Relaxed structures from a DFT study of cyclo[CH2CH2CH2CH2CH2CH2CH2CH2] adsorbed on Si-terminated IrSi(011) (axes b < a < c)

They can include metastable forms and reference structures, such as a clean host or a free molecule. Learned potentials proposed many of the starting structures, and made any amorphous part.

A slab (C8H16Ir48Si48), relaxed in rev-vdW-DF2 with the first 48 atoms held:
120
Lattice="13.176 0 0 -5.5698 11.9409 0 0 0 25" pbc="T T F"
Si 6.923 2.416 6
Si -0.296 2.818 6
Si 2.237 5.401 6
Si 8.194 5.803 6
Si -2.449 8.386 6
Si 3.507 8.788 6
Si 6.04 11.371 6
Si -1.179 11.774 6
Ir 0.398 0.6 6.788
Ir 4.62 2.107 6.788
Ir 8.888 3.585 6.788
Ir -0.066 5.092 6.788
Ir 4.201 6.571 6.788
Ir 8.423 8.078 6.788
Ir -0.485 9.556 6.788
Ir 3.737 11.063 6.788
Ir 6.696 0.194 7.05
Ir 10.963 1.672 7.05
Ir 2.009 3.179 7.05
Ir 6.277 4.657 7.05
Ir -2.677 6.164 7.05
Ir 1.59 7.643 7.05
Ir 5.812 9.15 7.05
Ir -3.096 10.628 7.05
Si 2.703 0.961 7.837
Si 8.66 1.364 7.837
Si 11.193 3.947 7.837
Si 3.973 4.349 7.837
Si 6.506 6.932 7.837
Si -0.713 7.334 7.837
Si 1.82 9.917 7.837
Si 7.777 10.319 7.837
Si 12.434 0.724 8.916
Si 5.215 1.126 8.916
Si 7.747 3.709 8.916
Si 0.528 4.111 8.916
Si 3.061 6.694 8.916
Si 9.018 7.096 8.916
Si -1.625 9.68 8.916
Si 4.331 10.082 8.916
Ir 10.131 0.415 9.704
Ir 1.222 1.894 9.704
Ir 5.444 3.401 9.704
Ir 9.712 4.879 9.704
Ir 0.758 6.386 9.704
Ir 5.025 7.864 9.704
Ir -3.929 9.371 9.704
Ir 0.339 10.849 9.704
Ir 7.526 1.505 9.914
Ir -1.375 2.979 9.913
Ir 2.837 4.487 9.909
Ir 7.113 5.964 9.915
Ir -1.848 7.476 9.912
Ir 2.428 8.95 9.909
Ir 6.643 10.462 9.911
Ir -2.259 11.934 9.913
Si 3.517 2.274 10.749
Si -1.17 5.259 10.75
Si 7.319 8.246 10.749
Si 0.134 8.626 10.745
Si 9.508 2.654 10.752
Si 4.815 5.639 10.754
Si 2.633 11.23 10.753
Si -4.552 11.61 10.751
Si 0.127 2.169 11.884
Si 6.16 2.523 11.882
Si 8.615 5.151 11.884
Si 1.475 5.508 11.881
Si 3.932 8.141 11.882
Si -3.217 8.496 11.883
Si -0.756 11.126 11.882
Si 5.275 11.483 11.883
Ir 6.868 0.312 12.604
Ir 11 1.878 12.605
Ir 2.184 3.298 12.597
Ir 6.311 4.86 12.607
Ir -2.507 6.281 12.598
Ir 1.624 7.85 12.587
Ir 5.987 9.271 12.595
Ir -3.061 10.832 12.602
Ir 4.218 1.37 12.815
Ir 8.393 2.91 12.819
Ir -0.465 4.358 12.818
Ir 3.709 5.9 12.827
Ir 8.024 7.342 12.815
Ir -0.982 8.881 12.813
Ir 3.337 10.328 12.819
Ir 7.51 11.867 12.818
Si 9.12 0.672 13.423
Si 1.883 1.085 13.421
Si 4.438 3.65 13.416
Si 10.373 4.071 13.421
Si -0.256 6.644 13.407
Si 5.698 7.056 13.411
Si 8.235 9.627 13.421
Si 0.996 10.042 13.416
H 2.956 6.049 15.252
H 3.062 8.217 15.382
H 4.267 9.434 15.744
H 5.333 7.326 15.8
H 0.975 7.839 15.96
H 2.991 4.565 16.191
H 0.768 5.365 16.209
C 3.68 8.617 16.206
C 2.889 5.659 16.293
C 4.657 7.538 16.664
C 1.481 5.921 16.845
H 2.2 10.044 16.791
C 0.988 7.371 16.961
H 4.89 5.455 17.1
C 4.071 6.193 17.125
H -0.068 7.326 17.276
C 2.77 9.227 17.273
H 5.327 7.939 17.446
H 1.416 5.453 17.846
C 1.766 8.274 17.94
H 3.387 9.71 18.052
H 3.769 6.256 18.183
H 1.052 8.892 18.507
H 2.272 7.649 18.693

A slab (C8H16Ir48Si48), relaxed in rev-vdW-DF2 with the first 48 atoms held:
120
Lattice="13.176 0 0 -5.5698 11.9409 0 0 0 25" pbc="T T F"
Si 6.923 2.416 6
Si -0.296 2.818 6
Si 2.237 5.401 6
Si 8.194 5.803 6
Si -2.449 8.386 6
Si 3.507 8.788 6
Si 6.04 11.371 6
Si -1.179 11.774 6
Ir 0.398 0.6 6.788
Ir 4.62 2.107 6.788
Ir 8.888 3.585 6.788
Ir -0.066 5.092 6.788
Ir 4.201 6.571 6.788
Ir 8.423 8.078 6.788
Ir -0.485 9.556 6.788
Ir 3.737 11.063 6.788
Ir 6.696 0.194 7.05
Ir 10.963 1.672 7.05
Ir 2.009 3.179 7.05
Ir 6.277 4.657 7.05
Ir -2.677 6.164 7.05
Ir 1.59 7.643 7.05
Ir 5.812 9.15 7.05
Ir -3.096 10.628 7.05
Si 2.703 0.961 7.837
Si 8.66 1.364 7.837
Si 11.193 3.947 7.837
Si 3.973 4.349 7.837
Si 6.506 6.932 7.837
Si -0.713 7.334 7.837
Si 1.82 9.917 7.837
Si 7.777 10.319 7.837
Si 12.434 0.724 8.916
Si 5.215 1.126 8.916
Si 7.747 3.709 8.916
Si 0.528 4.111 8.916
Si 3.061 6.694 8.916
Si 9.018 7.096 8.916
Si -1.625 9.68 8.916
Si 4.331 10.082 8.916
Ir 10.131 0.415 9.704
Ir 1.222 1.894 9.704
Ir 5.444 3.401 9.704
Ir 9.712 4.879 9.704
Ir 0.758 6.386 9.704
Ir 5.025 7.864 9.704
Ir -3.929 9.371 9.704
Ir 0.339 10.849 9.704
Ir 7.526 1.506 9.914
Ir -1.375 2.978 9.913
Ir 2.84 4.491 9.914
Ir 7.114 5.962 9.913
Ir -1.848 7.474 9.908
Ir 2.427 8.95 9.914
Ir 6.642 10.462 9.912
Ir -2.257 11.936 9.908
Si -1.171 5.259 10.748
Si 7.316 8.245 10.744
Si -4.552 11.612 10.746
Si 3.515 2.275 10.752
Si 9.508 2.655 10.752
Si 4.821 5.639 10.754
Si 0.131 8.625 10.752
Si 2.631 11.232 10.751
Si 0.129 2.169 11.885
Si 6.157 2.527 11.886
Si 8.616 5.151 11.883
Si 1.472 5.509 11.884
Si 3.928 8.136 11.884
Si -3.211 8.494 11.881
Si -0.752 11.127 11.883
Si 5.272 11.48 11.884
Ir 6.868 0.315 12.605
Ir 11 1.876 12.602
Ir 2.179 3.297 12.604
Ir 6.313 4.864 12.607
Ir -2.505 6.283 12.594
Ir 1.623 7.847 12.604
Ir 5.979 9.265 12.598
Ir -3.059 10.838 12.587
Ir 4.219 1.373 12.818
Ir 8.394 2.911 12.819
Ir -0.469 4.358 12.817
Ir 3.705 5.895 12.819
Ir 8.02 7.342 12.806
Ir -0.981 8.884 12.821
Ir 3.336 10.328 12.816
Ir 7.507 11.865 12.815
Si 9.12 0.671 13.421
Si 1.883 1.081 13.423
Si 4.433 3.656 13.42
Si 10.374 4.069 13.42
Si -0.253 6.64 13.416
Si 5.685 7.056 13.426
Si 8.232 9.629 13.389
Si 1.004 10.041 13.418
H -3.771 8.942 15.524
H -1.592 9.092 15.485
H -3.174 6.86 15.628
H -0.706 6.818 16.024
H 8.045 9.939 16.073
C -4.262 9.352 16.431
H -3.099 11.139 16.369
C -1.239 8.843 16.509
H -0.16 9.072 16.5
C -2.761 6.692 16.642
H 7.62 7.666 16.617
H 10.559 5.6 16.713
C -1.373 7.334 16.748
C -3.292 10.328 17.095
C 8.37 8.179 17.247
C -1.935 9.757 17.538
H -0.95 7.098 17.742
C 9.395 7.131 17.713
H -1.278 10.615 17.755
H -3.788 10.804 17.96
H 8.827 6.249 18.051
H 7.82 8.567 18.122
H -2.038 9.218 18.493
H -3.243 7.491 18.605

A slab (C8H16Ir48Si48), relaxed in rev-vdW-DF2 with the first 48 atoms held:
120
Lattice="13.176 0 0 -5.5698 11.9409 0 0 0 25" pbc="T T F"
Si 6.923 2.416 6
Si -0.296 2.818 6
Si 2.237 5.401 6
Si 8.194 5.803 6
Si -2.449 8.386 6
Si 3.507 8.788 6
Si 6.04 11.371 6
Si -1.179 11.774 6
Ir 0.398 0.6 6.788
Ir 4.62 2.107 6.788
Ir 8.888 3.585 6.788
Ir -0.066 5.092 6.788
Ir 4.201 6.571 6.788
Ir 8.423 8.078 6.788
Ir -0.485 9.556 6.788
Ir 3.737 11.063 6.788
Ir 6.696 0.194 7.05
Ir 10.963 1.672 7.05
Ir 2.009 3.179 7.05
Ir 6.277 4.657 7.05
Ir -2.677 6.164 7.05
Ir 1.59 7.643 7.05
Ir 5.812 9.15 7.05
Ir -3.096 10.628 7.05
Si 2.703 0.961 7.837
Si 8.66 1.364 7.837
Si 11.193 3.947 7.837
Si 3.973 4.349 7.837
Si 6.506 6.932 7.837
Si -0.713 7.334 7.837
Si 1.82 9.917 7.837
Si 7.777 10.319 7.837
Si 12.434 0.724 8.916
Si 5.215 1.126 8.916
Si 7.747 3.709 8.916
Si 0.528 4.111 8.916
Si 3.061 6.694 8.916
Si 9.018 7.096 8.916
Si -1.625 9.68 8.916
Si 4.331 10.082 8.916
Ir 10.131 0.415 9.704
Ir 1.222 1.894 9.704
Ir 5.444 3.401 9.704
Ir 9.712 4.879 9.704
Ir 0.758 6.386 9.704
Ir 5.025 7.864 9.704
Ir -3.929 9.371 9.704
Ir 0.339 10.849 9.704
Ir 7.524 1.504 9.908
Ir -1.375 2.979 9.913
Ir 2.839 4.491 9.913
Ir 7.115 5.964 9.91
Ir -1.847 7.476 9.914
Ir 2.428 8.948 9.913
Ir 6.642 10.46 9.913
Ir -2.26 11.932 9.911
Si 3.514 2.274 10.748
Si 9.505 2.654 10.748
Si 4.821 5.64 10.749
Si 2.634 11.229 10.746
Si -1.172 5.261 10.751
Si 7.319 8.245 10.752
Si 0.134 8.625 10.752
Si -4.553 11.61 10.752
Si 0.126 2.167 11.884
Si 6.157 2.525 11.88
Si 8.618 5.156 11.883
Si 1.47 5.51 11.884
Si 3.932 8.138 11.884
Si -3.215 8.495 11.885
Si -0.758 11.121 11.882
Si 5.277 11.477 11.882
Ir 6.869 0.309 12.585
Ir 10.997 1.876 12.599
Ir 2.179 3.296 12.602
Ir 6.311 4.865 12.594
Ir -2.506 6.283 12.606
Ir 1.626 7.848 12.602
Ir 5.983 9.266 12.603
Ir -3.061 10.834 12.604
Ir 4.218 1.373 12.809
Ir 8.393 2.911 12.814
Ir -0.467 4.358 12.816
Ir 3.705 5.895 12.817
Ir 8.022 7.343 12.819
Ir -0.98 8.882 12.82
Ir 3.335 10.327 12.815
Ir 7.509 11.865 12.819
Si 9.122 0.668 13.41
Si 1.881 1.085 13.422
Si 4.429 3.659 13.413
Si 10.377 4.068 13.417
Si -0.253 6.642 13.42
Si 5.686 7.053 13.424
Si 8.236 9.627 13.421
Si 1 10.04 13.423
H 7.576 3.381 15.338
H 6.512 1.477 15.379
H 4.908 0.899 15.755
H 8.59 0.912 15.922
H 4.889 3.262 15.895
C 5.802 1.361 16.217
H 9.863 3.029 16.296
H 8.185 4.706 16.304
C 7.812 3.671 16.384
C 5.402 2.74 16.735
H 0.957 11.35 16.695
C 8.79 1.288 16.949
C 8.969 2.811 16.91
C 6.374 0.367 17.229
H 9.763 0.851 17.227
C 6.525 3.668 17.231
H 6.113 4.691 17.26
H 4.632 2.64 17.521
C 7.701 0.753 17.902
H 9.22 3.153 17.931
H 5.621 0.159 18.01
H 6.779 3.428 18.277
H 2.513 11.797 18.415
H 7.524 1.493 18.699

A slab (C8H16Ir48Si48), relaxed in rev-vdW-DF2 with the first 48 atoms held:
120
Lattice="13.176 0 0 -5.5698 11.9409 0 0 0 25" pbc="T T F"
Si 6.923 2.416 6
Si -0.296 2.818 6
Si 2.237 5.401 6
Si 8.194 5.803 6
Si -2.449 8.386 6
Si 3.507 8.788 6
Si 6.04 11.371 6
Si -1.179 11.774 6
Ir 0.398 0.6 6.788
Ir 4.62 2.107 6.788
Ir 8.888 3.585 6.788
Ir -0.066 5.092 6.788
Ir 4.201 6.571 6.788
Ir 8.423 8.078 6.788
Ir -0.485 9.556 6.788
Ir 3.737 11.063 6.788
Ir 6.696 0.194 7.05
Ir 10.963 1.672 7.05
Ir 2.009 3.179 7.05
Ir 6.277 4.657 7.05
Ir -2.677 6.164 7.05
Ir 1.59 7.643 7.05
Ir 5.812 9.15 7.05
Ir -3.096 10.628 7.05
Si 2.703 0.961 7.837
Si 8.66 1.364 7.837
Si 11.193 3.947 7.837
Si 3.973 4.349 7.837
Si 6.506 6.932 7.837
Si -0.713 7.334 7.837
Si 1.82 9.917 7.837
Si 7.777 10.319 7.837
Si 12.434 0.724 8.916
Si 5.215 1.126 8.916
Si 7.747 3.709 8.916
Si 0.528 4.111 8.916
Si 3.061 6.694 8.916
Si 9.018 7.096 8.916
Si -1.625 9.68 8.916
Si 4.331 10.082 8.916
Ir 10.131 0.415 9.704
Ir 1.222 1.894 9.704
Ir 5.444 3.401 9.704
Ir 9.712 4.879 9.704
Ir 0.758 6.386 9.704
Ir 5.025 7.864 9.704
Ir -3.929 9.371 9.704
Ir 0.339 10.849 9.704
Ir 7.526 1.507 9.909
Ir -1.375 2.979 9.914
Ir 2.84 4.49 9.914
Ir 7.115 5.964 9.913
Ir -1.851 7.471 9.91
Ir 2.428 8.95 9.912
Ir 6.641 10.461 9.912
Ir -2.259 11.935 9.909
Si 7.319 8.245 10.75
Si 0.13 8.623 10.745
Si 2.632 11.233 10.744
Si -4.554 11.611 10.745
Si 3.517 2.273 10.753
Si 9.508 2.654 10.751
Si -1.172 5.259 10.752
Si 4.822 5.638 10.75
Si 0.125 2.167 11.883
Si 6.155 2.524 11.883
Si 8.617 5.152 11.885
Si 1.469 5.501 11.883
Si 3.929 8.131 11.882
Si -3.218 8.489 11.882
Si -0.76 11.126 11.882
Si 5.273 11.481 11.884
Ir 6.87 0.313 12.591
Ir 10.997 1.873 12.604
Ir 2.18 3.293 12.604
Ir 6.311 4.86 12.603
Ir -2.505 6.282 12.603
Ir 1.621 7.839 12.592
Ir 5.98 9.265 12.597
Ir -3.065 10.831 12.586
Ir 4.218 1.369 12.823
Ir 8.392 2.908 12.816
Ir -0.47 4.353 12.817
Ir 3.704 5.891 12.815
Ir 8.02 7.34 12.818
Ir -0.981 8.879 12.812
Ir 3.336 10.321 12.806
Ir 7.507 11.863 12.814
Si 9.114 0.666 13.422
Si 1.879 1.082 13.416
Si 4.432 3.654 13.424
Si 10.369 4.067 13.42
Si -0.251 6.636 13.421
Si 5.684 7.052 13.42
Si 8.231 9.625 13.414
Si 1.009 10.034 13.387
H -1.426 9.176 15.394
H 0.529 10.162 15.521
H -0.854 11.857 15.57
H -3.142 10.91 15.879
H 2.148 9.774 16.12
H 0.749 7.878 16.379
H -2.782 8.62 16.353
C -1.883 9.258 16.406
C 1.116 9.974 16.459
H 7.185 0.098 16.631
H 3.671 0.841 16.63
C -2.362 10.698 16.632
C -1.333 11.836 16.569
C 0.566 8.701 17.095
C 1.112 11.277 17.255
C -0.926 8.687 17.471
H -2.867 10.743 17.615
H -1.197 7.638 17.673
C -0.258 11.832 17.675
H 5.476 0.923 18.023
H 1.171 8.459 17.987
H 1.748 11.148 18.149
H -1.085 9.219 18.423
H -0.64 11.285 18.552

A slab (C8H16Ir48Si48), relaxed in rev-vdW-DF2 with the first 48 atoms held:
120
Lattice="13.176 0 0 -5.5698 11.9409 0 0 0 25" pbc="T T F"
Si 6.923 2.416 6
Si -0.296 2.818 6
Si 2.237 5.401 6
Si 8.194 5.803 6
Si -2.449 8.386 6
Si 3.507 8.788 6
Si 6.04 11.371 6
Si -1.179 11.774 6
Ir 0.398 0.6 6.788
Ir 4.62 2.107 6.788
Ir 8.888 3.585 6.788
Ir -0.066 5.092 6.788
Ir 4.201 6.571 6.788
Ir 8.423 8.078 6.788
Ir -0.485 9.556 6.788
Ir 3.737 11.063 6.788
Ir 6.696 0.194 7.05
Ir 10.963 1.672 7.05
Ir 2.009 3.179 7.05
Ir 6.277 4.657 7.05
Ir -2.677 6.164 7.05
Ir 1.59 7.643 7.05
Ir 5.812 9.15 7.05
Ir -3.096 10.628 7.05
Si 2.703 0.961 7.837
Si 8.66 1.364 7.837
Si 11.193 3.947 7.837
Si 3.973 4.349 7.837
Si 6.506 6.932 7.837
Si -0.713 7.334 7.837
Si 1.82 9.917 7.837
Si 7.777 10.319 7.837
Si 12.434 0.724 8.916
Si 5.215 1.126 8.916
Si 7.747 3.709 8.916
Si 0.528 4.111 8.916
Si 3.061 6.694 8.916
Si 9.018 7.096 8.916
Si -1.625 9.68 8.916
Si 4.331 10.082 8.916
Ir 10.131 0.415 9.704
Ir 1.222 1.894 9.704
Ir 5.444 3.401 9.704
Ir 9.712 4.879 9.704
Ir 0.758 6.386 9.704
Ir 5.025 7.864 9.704
Ir -3.929 9.371 9.704
Ir 0.339 10.849 9.704
Ir 7.526 1.506 9.909
Ir -1.376 2.979 9.914
Ir 2.84 4.49 9.915
Ir 7.115 5.965 9.911
Ir -1.847 7.476 9.913
Ir 2.428 8.949 9.912
Ir 6.642 10.461 9.913
Ir -2.261 11.931 9.909
Si 4.821 5.64 10.749
Si 0.133 8.625 10.75
Si 2.633 11.231 10.744
Si -4.554 11.611 10.748
Si 3.517 2.271 10.754
Si 9.506 2.655 10.753
Si -1.172 5.26 10.752
Si 7.318 8.245 10.751
Si 0.124 2.17 11.882
Si 6.157 2.527 11.882
Si 8.618 5.156 11.883
Si 1.469 5.506 11.884
Si 3.932 8.138 11.883
Si -3.217 8.494 11.884
Si -0.761 11.127 11.88
Si 5.274 11.481 11.882
Ir 6.869 0.312 12.585
Ir 10.998 1.878 12.604
Ir 2.179 3.295 12.607
Ir 6.312 4.866 12.597
Ir -2.506 6.284 12.605
Ir 1.624 7.845 12.598
Ir 5.982 9.268 12.602
Ir -3.063 10.835 12.596
Ir 4.22 1.376 12.825
Ir 8.391 2.912 12.819
Ir -0.469 4.358 12.819
Ir 3.704 5.897 12.816
Ir 8.021 7.344 12.818
Ir -0.981 8.883 12.818
Ir 3.336 10.327 12.812
Ir 7.506 11.864 12.815
Si 9.122 0.669 13.415
Si 1.874 1.087 13.415
Si 4.428 3.666 13.413
Si 10.372 4.07 13.422
Si -0.254 6.643 13.421
Si 5.685 7.054 13.421
Si 8.235 9.628 13.421
Si 1.002 10.038 13.405
H 4.643 0.708 15.258
H 6.564 1.695 15.364
H 7.19 3.288 15.736
H 4.831 3.399 15.827
H 1.508 11.563 15.928
H 3.277 0.129 16.2
C 6.689 2.413 16.194
H -0.664 10.362 16.206
C 4.318 0.481 16.299
H 8.602 1.629 16.737
C 5.313 2.861 16.678
C -0.436 11.24 16.839
C 1.09 11.378 16.934
C 4.332 1.77 17.141
H 3.322 2.215 17.134
C 7.635 1.82 17.24
H 1.483 10.394 17.239
H 5.416 3.627 17.467
H -0.824 10.99 17.845
C 7.183 0.512 17.909
H 7.845 2.574 18.019
H 4.526 1.511 18.195
H 8.048 0.109 18.46
H 6.419 0.717 18.676
